Relaxed structures from a DFT study of SiH4 adsorbed on Mo(110) precovered with 5.3 Cl per nm²

They can include metastable forms and reference structures, such as a clean host or a free molecule. Learned potentials proposed many of the starting structures, and made any amorphous part.

A slab (Cl6H4Mo64Si), relaxed in rev-vdW-DF2 with the first 32 atoms held:
75
Lattice="10.9074 0 0 -3.6358 10.2836 0 0 0 25" pbc="T T F"
Mo 0 0 6
Mo 2.727 0 6
Mo 5.454 0 6
Mo 8.181 0 6
Mo -0.909 2.571 6
Mo 1.818 2.571 6
Mo 4.545 2.571 6
Mo 7.272 2.571 6
Mo -1.818 5.142 6
Mo 0.909 5.142 6
Mo 3.636 5.142 6
Mo 6.363 5.142 6
Mo -2.727 7.713 6
Mo 0 7.713 6
Mo 2.727 7.713 6
Mo 5.454 7.713 6
Mo 0.909 1.285 8.226
Mo 3.636 1.285 8.226
Mo 6.363 1.285 8.226
Mo 9.089 1.285 8.226
Mo 0 3.856 8.226
Mo 2.727 3.856 8.226
Mo 5.454 3.856 8.226
Mo 8.181 3.856 8.226
Mo -0.909 6.427 8.226
Mo 1.818 6.427 8.226
Mo 4.545 6.427 8.226
Mo 7.272 6.427 8.226
Mo -1.818 8.998 8.226
Mo 0.909 8.998 8.226
Mo 3.636 8.998 8.226
Mo 6.363 8.998 8.226
Mo 2.727 -0.001 10.439
Mo 5.472 0.017 10.446
Mo 9.08 5.119 10.446
Mo -2.726 7.713 10.439
Mo 0 7.713 10.424
Mo 8.173 0.013 10.462
Mo 10.898 0.007 10.501
Mo 1.798 2.578 10.482
Mo 4.532 2.572 10.464
Mo 7.256 2.582 10.487
Mo 9.984 2.574 10.462
Mo 0.887 5.152 10.467
Mo 3.624 5.15 10.487
Mo 6.357 5.154 10.464
Mo 2.71 7.73 10.467
Mo 5.441 7.729 10.482
Mo 6.399 1.24 12.609
Mo 0.999 1.255 12.636
Mo 3.575 1.35 12.632
Mo 8.236 3.837 12.609
Mo 2.749 3.863 12.6
Mo -0.949 6.438 12.592
Mo 4.546 6.405 12.6
Mo 7.191 6.463 12.632
Mo 6.421 8.924 12.636
Mo 0.886 9.032 12.592
Mo 8.999 1.35 12.694
Mo -0.07 3.893 12.693
Mo 5.373 3.914 12.737
Mo 1.768 6.463 12.709
Mo -1.896 9.054 12.697
Mo 3.577 9.051 12.693
H -1.122 6.408 14.404
H 0.855 9.206 14.404
Si -0.356 7.965 14.502
Cl 5.088 2.047 14.564
Cl -0.245 2.094 14.578
Cl 1.561 4.669 14.583
Cl 7.039 4.805 14.564
Cl 3.391 7.256 14.583
H -1.75 8.951 14.556
Cl 5.215 9.817 14.578
H -0.163 7.828 15.974

A slab (Cl6H4Mo64Si), relaxed in rev-vdW-DF2 with the first 32 atoms held:
75
Lattice="10.9074 0 0 -3.6358 10.2836 0 0 0 25" pbc="T T F"
Mo 0 0 6
Mo 2.727 0 6
Mo 5.454 0 6
Mo 8.181 0 6
Mo -0.909 2.571 6
Mo 1.818 2.571 6
Mo 4.545 2.571 6
Mo 7.272 2.571 6
Mo -1.818 5.142 6
Mo 0.909 5.142 6
Mo 3.636 5.142 6
Mo 6.363 5.142 6
Mo -2.727 7.713 6
Mo 0 7.713 6
Mo 2.727 7.713 6
Mo 5.454 7.713 6
Mo 0.909 1.285 8.226
Mo 3.636 1.285 8.226
Mo 6.363 1.285 8.226
Mo 9.089 1.285 8.226
Mo 0 3.856 8.226
Mo 2.727 3.856 8.226
Mo 5.454 3.856 8.226
Mo 8.181 3.856 8.226
Mo -0.909 6.427 8.226
Mo 1.818 6.427 8.226
Mo 4.545 6.427 8.226
Mo 7.272 6.427 8.226
Mo -1.818 8.998 8.226
Mo 0.909 8.998 8.226
Mo 3.636 8.998 8.226
Mo 6.363 8.998 8.226
Mo 5.464 0.021 10.448
Mo 0.898 5.15 10.427
Mo -2.72 7.71 10.43
Mo -0.002 7.715 10.426
Mo 2.723 0.005 10.452
Mo 1.818 2.573 10.465
Mo 4.527 2.574 10.496
Mo 7.271 2.586 10.5
Mo 9.989 2.578 10.457
Mo 6.366 5.148 10.464
Mo 9.075 5.12 10.465
Mo 3.633 5.15 10.462
Mo 2.714 7.715 10.487
Mo 5.436 7.728 10.479
Mo 4.547 10.279 10.45
Mo 7.248 10.273 10.457
Mo 6.417 1.221 12.572
Mo 0.954 1.287 12.578
Mo -0.037 3.869 12.62
Mo 2.617 3.89 12.624
Mo -0.879 6.43 12.612
Mo 4.536 6.381 12.61
Mo 7.201 6.481 12.601
Mo 6.426 8.946 12.626
Mo 0.873 9.064 12.6
Mo 3.644 1.31 12.717
Mo 9.082 1.317 12.691
Mo 5.382 3.911 12.707
Mo 8.187 3.873 12.672
Mo 1.8 6.409 12.66
Mo -1.892 9.04 12.667
Mo 3.582 9.047 12.725
H -1.131 6.426 14.413
H 0.903 9.171 14.416
Si -0.37 7.984 14.509
H -1.769 8.959 14.533
Cl 5.311 2.058 14.574
Cl 2.141 2.267 14.578
Cl 9.556 3.009 14.618
Cl 6.89 4.976 14.578
Cl 3.295 7.152 14.594
Cl 5.277 9.853 14.589
H -0.202 7.876 15.987

A slab (Cl6H4Mo64Si), relaxed in rev-vdW-DF2 with the first 32 atoms held:
75
Lattice="10.9074 0 0 -3.6358 10.2836 0 0 0 25" pbc="T T F"
Mo 0 0 6
Mo 2.727 0 6
Mo 5.454 0 6
Mo 8.181 0 6
Mo -0.909 2.571 6
Mo 1.818 2.571 6
Mo 4.545 2.571 6
Mo 7.272 2.571 6
Mo -1.818 5.142 6
Mo 0.909 5.142 6
Mo 3.636 5.142 6
Mo 6.363 5.142 6
Mo -2.727 7.713 6
Mo 0 7.713 6
Mo 2.727 7.713 6
Mo 5.454 7.713 6
Mo 0.909 1.285 8.226
Mo 3.636 1.285 8.226
Mo 6.363 1.285 8.226
Mo 9.089 1.285 8.226
Mo 0 3.856 8.226
Mo 2.727 3.856 8.226
Mo 5.454 3.856 8.226
Mo 8.181 3.856 8.226
Mo -0.909 6.427 8.226
Mo 1.818 6.427 8.226
Mo 4.545 6.427 8.226
Mo 7.272 6.427 8.226
Mo -1.818 8.998 8.226
Mo 0.909 8.998 8.226
Mo 3.636 8.998 8.226
Mo 6.363 8.998 8.226
Mo 0.015 0.006 10.428
Mo -0.889 2.573 10.433
Mo 9.069 5.127 10.445
Mo -0.009 7.71 10.424
Mo 5.473 7.72 10.446
Mo -0.909 10.272 10.435
Mo 5.472 0.018 10.458
Mo 8.183 0.013 10.462
Mo 1.823 2.558 10.451
Mo 4.535 2.567 10.458
Mo 7.258 2.578 10.49
Mo 0.921 5.132 10.498
Mo 3.639 5.145 10.493
Mo 6.344 5.162 10.514
Mo 2.726 7.699 10.457
Mo 8.179 7.701 10.467
Mo 0.938 1.295 12.627
Mo 3.625 1.315 12.58
Mo 9.069 1.252 12.615
Mo 8.297 3.778 12.596
Mo -0.065 3.867 12.631
Mo -0.919 6.402 12.633
Mo 0.931 8.978 12.618
Mo 3.641 9.031 12.61
Mo 6.39 8.967 12.585
Mo -1.86 9.078 12.646
Mo 6.334 1.271 12.685
Mo 5.453 3.831 12.672
Mo 2.747 3.859 12.674
Mo 7.262 6.409 12.71
Mo 1.777 6.49 12.654
Mo 4.481 6.533 12.7
H -1.242 6.469 14.42
H 0.864 9.188 14.427
Si -0.38 7.985 14.515
H -1.746 9.012 14.516
Cl 7.75 0.312 14.587
Cl 4.869 2.059 14.625
Cl 1.074 2.884 14.599
Cl 7.095 4.555 14.561
Cl 3.043 5.634 14.602
Cl 6.035 7.556 14.611
H -0.244 7.87 15.995

A slab (Cl6H4Mo64Si), relaxed in rev-vdW-DF2 with the first 32 atoms held:
75
Lattice="10.9074 0 0 -3.6358 10.2836 0 0 0 25" pbc="T T F"
Mo 0 0 6
Mo 2.727 0 6
Mo 5.454 0 6
Mo 8.181 0 6
Mo -0.909 2.571 6
Mo 1.818 2.571 6
Mo 4.545 2.571 6
Mo 7.272 2.571 6
Mo -1.818 5.142 6
Mo 0.909 5.142 6
Mo 3.636 5.142 6
Mo 6.363 5.142 6
Mo -2.727 7.713 6
Mo 0 7.713 6
Mo 2.727 7.713 6
Mo 5.454 7.713 6
Mo 0.909 1.285 8.226
Mo 3.636 1.285 8.226
Mo 6.363 1.285 8.226
Mo 9.089 1.285 8.226
Mo 0 3.856 8.226
Mo 2.727 3.856 8.226
Mo 5.454 3.856 8.226
Mo 8.181 3.856 8.226
Mo -0.909 6.427 8.226
Mo 1.818 6.427 8.226
Mo 4.545 6.427 8.226
Mo 7.272 6.427 8.226
Mo -1.818 8.998 8.226
Mo 0.909 8.998 8.226
Mo 3.636 8.998 8.226
Mo 6.363 8.998 8.226
Mo 5.477 0.015 10.447
Mo 8.177 0 10.448
Mo -2.721 7.71 10.427
Mo 0.002 7.713 10.422
Mo -0.908 10.282 10.438
Mo 10.898 0.007 10.488
Mo 1.798 2.575 10.467
Mo 4.533 2.57 10.451
Mo 7.266 2.585 10.509
Mo 9.967 2.58 10.457
Mo 0.896 5.149 10.466
Mo 3.622 5.148 10.487
Mo 6.366 5.147 10.459
Mo 9.083 5.107 10.474
Mo 2.718 7.723 10.488
Mo 5.442 7.731 10.476
Mo 6.383 1.223 12.601
Mo 0.969 1.274 12.582
Mo 3.593 1.344 12.622
Mo 2.742 3.831 12.608
Mo 4.543 6.407 12.586
Mo -0.94 6.452 12.599
Mo 7.201 6.48 12.608
Mo 6.444 8.949 12.633
Mo 0.899 9.03 12.591
Mo 9.039 1.297 12.688
Mo 0.008 3.85 12.691
Mo 5.369 3.885 12.714
Mo 8.193 3.877 12.663
Mo 1.737 6.425 12.716
Mo -1.872 9.045 12.689
Mo 3.61 9.08 12.703
H -1.144 6.422 14.406
H 0.896 9.184 14.406
Si -0.344 7.972 14.504
H -1.731 8.976 14.549
Cl 5.099 2.027 14.566
Cl 9.474 2.938 14.604
Cl 1.559 4.552 14.622
Cl 6.843 4.938 14.562
Cl 3.39 7.268 14.567
Cl 5.354 9.866 14.616
H -0.163 7.838 15.978

A slab (Cl6H4Mo64Si), relaxed in rev-vdW-DF2 with the first 32 atoms held:
75
Lattice="10.9074 0 0 -3.6358 10.2836 0 0 0 25" pbc="T T F"
Mo 0 0 6
Mo 2.727 0 6
Mo 5.454 0 6
Mo 8.181 0 6
Mo -0.909 2.571 6
Mo 1.818 2.571 6
Mo 4.545 2.571 6
Mo 7.272 2.571 6
Mo -1.818 5.142 6
Mo 0.909 5.142 6
Mo 3.636 5.142 6
Mo 6.363 5.142 6
Mo -2.727 7.713 6
Mo 0 7.713 6
Mo 2.727 7.713 6
Mo 5.454 7.713 6
Mo 0.909 1.285 8.226
Mo 3.636 1.285 8.226
Mo 6.363 1.285 8.226
Mo 9.089 1.285 8.226
Mo 0 3.856 8.226
Mo 2.727 3.856 8.226
Mo 5.454 3.856 8.226
Mo 8.181 3.856 8.226
Mo -0.909 6.427 8.226
Mo 1.818 6.427 8.226
Mo 4.545 6.427 8.226
Mo 7.272 6.427 8.226
Mo -1.818 8.998 8.226
Mo 0.909 8.998 8.226
Mo 3.636 8.998 8.226
Mo 6.363 8.998 8.226
Mo 1.794 2.583 10.443
Mo 6.352 5.137 10.449
Mo 9.078 5.154 10.432
Mo 0.025 7.711 10.424
Mo 5.456 7.721 10.442
Mo 8.172 0.006 10.472
Mo -0.902 2.564 10.472
Mo 4.541 2.57 10.479
Mo 7.284 2.579 10.453
Mo 0.908 5.117 10.453
Mo 3.639 5.145 10.458
Mo -2.713 7.723 10.469
Mo 2.728 7.713 10.473
Mo -0.912 10.28 10.485
Mo 1.814 10.277 10.503
Mo 7.271 10.274 10.463
Mo 9.092 1.259 12.596
Mo 3.589 1.357 12.551
Mo 5.486 3.821 12.593
Mo 8.139 3.83 12.629
Mo -0.048 3.872 12.576
Mo 4.563 6.363 12.649
Mo 7.25 6.423 12.626
Mo 1.802 6.466 12.576
Mo -1.7 8.95 12.614
Mo 3.746 8.884 12.634
Mo 0.872 1.286 12.704
Mo 6.352 1.321 12.738
Mo 2.723 3.889 12.725
Mo -0.912 6.405 12.653
Mo 6.316 9.063 12.668
Mo 0.873 9.029 12.754
H -0.589 5.936 14.406
H 6.957 6.627 14.44
Cl 4.713 0.613 14.592
Cl 7.975 2.139 14.61
Cl 1.135 3.06 14.585
Cl 4.33 4.705 14.613
Cl 2.304 7.931 14.569
Cl -2.998 9.787 14.563
Si 8.615 6.206 14.808
H 8.459 4.934 15.588
H -2.149 7.275 15.849

A slab (Cl6H4Mo64Si), relaxed in rev-vdW-DF2 with the first 32 atoms held:
75
Lattice="10.9074 0 0 -3.6358 10.2836 0 0 0 25" pbc="T T F"
Mo 0 0 6
Mo 2.727 0 6
Mo 5.454 0 6
Mo 8.181 0 6
Mo -0.909 2.571 6
Mo 1.818 2.571 6
Mo 4.545 2.571 6
Mo 7.272 2.571 6
Mo -1.818 5.142 6
Mo 0.909 5.142 6
Mo 3.636 5.142 6
Mo 6.363 5.142 6
Mo -2.727 7.713 6
Mo 0 7.713 6
Mo 2.727 7.713 6
Mo 5.454 7.713 6
Mo 0.909 1.285 8.226
Mo 3.636 1.285 8.226
Mo 6.363 1.285 8.226
Mo 9.089 1.285 8.226
Mo 0 3.856 8.226
Mo 2.727 3.856 8.226
Mo 5.454 3.856 8.226
Mo 8.181 3.856 8.226
Mo -0.909 6.427 8.226
Mo 1.818 6.427 8.226
Mo 4.545 6.427 8.226
Mo 7.272 6.427 8.226
Mo -1.818 8.998 8.226
Mo 0.909 8.998 8.226
Mo 3.636 8.998 8.226
Mo 6.363 8.998 8.226
Mo 7.29 2.589 10.443
Mo 5.473 7.73 10.443
Mo 8.178 0.007 10.465
Mo -0.9 2.575 10.464
Mo 1.821 2.558 10.473
Mo 4.532 2.564 10.453
Mo 0.92 5.12 10.486
Mo 3.644 5.135 10.47
Mo 6.36 5.149 10.467
Mo 9.086 5.136 10.456
Mo -2.718 7.717 10.465
Mo 0.003 7.699 10.472
Mo 2.714 7.705 10.451
Mo -0.898 10.263 10.486
Mo 1.826 10.277 10.469
Mo 7.269 10.278 10.457
Mo 0.985 1.253 12.632
Mo 3.627 1.325 12.621
Mo 6.333 1.288 12.602
Mo 8.998 1.285 12.618
Mo 5.494 3.843 12.604
Mo -0.091 3.938 12.643
Mo -0.834 6.394 12.63
Mo 4.517 6.429 12.604
Mo 7.18 6.427 12.62
Mo 1.812 6.466 12.619
Mo 3.674 8.985 12.601
Mo -1.907 9.079 12.642
Mo 2.827 3.8 12.725
Mo 8.265 3.781 12.652
Mo 1.011 8.944 12.722
Mo 6.445 8.923 12.651
Cl -0.689 8.058 14.547
Cl 4.934 0.513 14.575
Cl 1.113 2.923 14.552
Cl 6.967 4.706 14.557
Cl 3.118 5.654 14.575
Cl 5.133 9.855 14.552
H 7.332 7.803 16.192
H -2.861 10.13 16.156
Si 7.692 8.979 17.037
H -2.047 8.635 17.897
H 6.531 9.347 17.895

A slab (Cl6H4Mo64Si), relaxed in rev-vdW-DF2 with the first 32 atoms held:
75
Lattice="10.9074 0 0 -3.6358 10.2836 0 0 0 27.5" pbc="T T F"
Mo 0 0 6
Mo 2.727 0 6
Mo 5.454 0 6
Mo 8.181 0 6
Mo -0.909 2.571 6
Mo 1.818 2.571 6
Mo 4.545 2.571 6
Mo 7.272 2.571 6
Mo -1.818 5.142 6
Mo 0.909 5.142 6
Mo 3.636 5.142 6
Mo 6.363 5.142 6
Mo -2.727 7.713 6
Mo 0 7.713 6
Mo 2.727 7.713 6
Mo 5.454 7.713 6
Mo 0.909 1.285 8.226
Mo 3.636 1.285 8.226
Mo 6.363 1.285 8.226
Mo 9.089 1.285 8.226
Mo 0 3.856 8.226
Mo 2.727 3.856 8.226
Mo 5.454 3.856 8.226
Mo 8.181 3.856 8.226
Mo -0.909 6.427 8.226
Mo 1.818 6.427 8.226
Mo 4.545 6.427 8.226
Mo 7.272 6.427 8.226
Mo -1.818 8.998 8.226
Mo 0.909 8.998 8.226
Mo 3.636 8.998 8.226
Mo 6.363 8.998 8.226
Mo 7.292 2.588 10.442
Mo 5.474 7.729 10.442
Mo 8.178 0.007 10.466
Mo -0.901 2.575 10.464
Mo 1.82 2.559 10.472
Mo 4.531 2.566 10.453
Mo 0.919 5.122 10.487
Mo 3.643 5.136 10.472
Mo 6.359 5.149 10.466
Mo 9.086 5.136 10.458
Mo -2.719 7.717 10.464
Mo 0.002 7.7 10.473
Mo 2.713 7.707 10.453
Mo -0.899 10.264 10.486
Mo 1.825 10.277 10.471
Mo 7.269 10.278 10.458
Mo 0.983 1.254 12.633
Mo 3.627 1.324 12.62
Mo 6.33 1.289 12.606
Mo 8.997 1.286 12.618
Mo 5.497 3.841 12.605
Mo -0.088 3.939 12.643
Mo -0.835 6.397 12.635
Mo 4.513 6.433 12.607
Mo 7.181 6.429 12.62
Mo 1.812 6.465 12.622
Mo 3.678 8.982 12.605
Mo -1.906 9.079 12.643
Mo 2.824 3.801 12.726
Mo 8.261 3.78 12.651
Mo 1.005 8.942 12.726
Mo 6.444 8.922 12.652
Cl 4.934 0.512 14.577
Cl 1.113 2.922 14.553
Cl 6.971 4.711 14.558
Cl 3.117 5.653 14.581
Cl -0.703 8.063 14.554
Cl 5.148 9.851 14.558
H -0.438 5.193 17.081
H 1.402 6.662 17.689
H 1.696 4.248 17.761
Si 0.733 5.363 17.991
H 0.277 5.355 19.409

A slab (Cl6H4Mo64Si), relaxed in rev-vdW-DF2 with the first 32 atoms held:
75
Lattice="10.9074 0 0 -3.6358 10.2836 0 0 0 27.5" pbc="T T F"
Mo 0 0 6
Mo 2.727 0 6
Mo 5.454 0 6
Mo 8.181 0 6
Mo -0.909 2.571 6
Mo 1.818 2.571 6
Mo 4.545 2.571 6
Mo 7.272 2.571 6
Mo -1.818 5.142 6
Mo 0.909 5.142 6
Mo 3.636 5.142 6
Mo 6.363 5.142 6
Mo -2.727 7.713 6
Mo 0 7.713 6
Mo 2.727 7.713 6
Mo 5.454 7.713 6
Mo 0.909 1.285 8.226
Mo 3.636 1.285 8.226
Mo 6.363 1.285 8.226
Mo 9.089 1.285 8.226
Mo 0 3.856 8.226
Mo 2.727 3.856 8.226
Mo 5.454 3.856 8.226
Mo 8.181 3.856 8.226
Mo -0.909 6.427 8.226
Mo 1.818 6.427 8.226
Mo 4.545 6.427 8.226
Mo 7.272 6.427 8.226
Mo -1.818 8.998 8.226
Mo 0.909 8.998 8.226
Mo 3.636 8.998 8.226
Mo 6.363 8.998 8.226
Mo 7.291 2.588 10.445
Mo 5.473 7.73 10.445
Mo 8.178 0.006 10.466
Mo -0.9 2.574 10.464
Mo 1.82 2.558 10.471
Mo 4.532 2.564 10.453
Mo 0.919 5.121 10.487
Mo 3.645 5.136 10.47
Mo 6.36 5.148 10.466
Mo 9.086 5.137 10.458
Mo -2.718 7.716 10.464
Mo 0.002 7.7 10.472
Mo 2.714 7.706 10.453
Mo -0.899 10.263 10.487
Mo 1.827 10.278 10.47
Mo 7.269 10.278 10.458
Mo 0.985 1.255 12.634
Mo 3.631 1.325 12.621
Mo 6.335 1.288 12.603
Mo 8.998 1.284 12.622
Mo 5.49 3.845 12.604
Mo -0.091 3.939 12.643
Mo -0.833 6.397 12.634
Mo 4.516 6.43 12.603
Mo 7.18 6.427 12.622
Mo 1.812 6.467 12.621
Mo 3.672 8.987 12.604
Mo -1.909 9.081 12.644
Mo 2.828 3.801 12.726
Mo 8.264 3.78 12.654
Mo 1.009 8.942 12.727
Mo 6.446 8.921 12.654
Cl 4.94 0.514 14.577
Cl 1.116 2.922 14.552
Cl 6.966 4.708 14.558
Cl 3.119 5.654 14.577
Cl -0.703 8.066 14.555
Cl 5.15 9.847 14.558
H 8.159 6.728 17.102
H 7.39 8.993 17.534
Si 7.877 7.734 18.167
H -1.784 8.011 18.932
H 6.834 7.205 19.09

A slab (Cl6Mo64), relaxed in rev-vdW-DF2 with the first 32 atoms held:
70
Lattice="10.9074 0 0 -3.6358 10.2836 0 0 0 25" pbc="T T F"
Mo 0 0 6
Mo 2.727 0 6
Mo 5.454 0 6
Mo 8.181 0 6
Mo -0.909 2.571 6
Mo 1.818 2.571 6
Mo 4.545 2.571 6
Mo 7.272 2.571 6
Mo -1.818 5.142 6
Mo 0.909 5.142 6
Mo 3.636 5.142 6
Mo 6.363 5.142 6
Mo -2.727 7.713 6
Mo 0 7.713 6
Mo 2.727 7.713 6
Mo 5.454 7.713 6
Mo 0.909 1.285 8.226
Mo 3.636 1.285 8.226
Mo 6.363 1.285 8.226
Mo 9.089 1.285 8.226
Mo 0 3.856 8.226
Mo 2.727 3.856 8.226
Mo 5.454 3.856 8.226
Mo 8.181 3.856 8.226
Mo -0.909 6.427 8.226
Mo 1.818 6.427 8.226
Mo 4.545 6.427 8.226
Mo 7.272 6.427 8.226
Mo -1.818 8.998 8.226
Mo 0.909 8.998 8.226
Mo 3.636 8.998 8.226
Mo 6.363 8.998 8.226
Mo 2.708 0 10.447
Mo 0.907 5.144 10.415
Mo -2.727 7.732 10.417
Mo 7.237 10.28 10.449
Mo 5.44 0.003 10.475
Mo 1.824 2.571 10.47
Mo 4.528 2.575 10.497
Mo 7.272 2.585 10.497
Mo 9.987 2.58 10.451
Mo 3.635 5.15 10.46
Mo 6.372 5.147 10.462
Mo 9.084 5.144 10.48
Mo 0.004 7.708 10.46
Mo 2.722 7.709 10.477
Mo 5.441 7.724 10.49
Mo 4.546 10.277 10.453
Mo 6.41 1.223 12.578
Mo 0.959 1.271 12.556
Mo -0.056 3.907 12.605
Mo 2.621 3.868 12.611
Mo 1.773 6.435 12.631
Mo 4.544 6.369 12.602
Mo -0.875 6.473 12.569
Mo 7.239 6.475 12.62
Mo 6.466 8.934 12.617
Mo -1.82 9.01 12.597
Mo 0.838 9.054 12.597
Mo 9.094 1.315 12.684
Mo 5.374 3.912 12.695
Mo 8.188 3.862 12.675
Mo 3.548 9.07 12.71
Mo 3.657 1.271 12.767
Cl 5.306 2.062 14.581
Cl 2.14 2.251 14.572
Cl 9.567 3.001 14.607
Cl 6.913 4.973 14.58
Cl 3.228 7.183 14.553
Cl 5.262 9.834 14.555
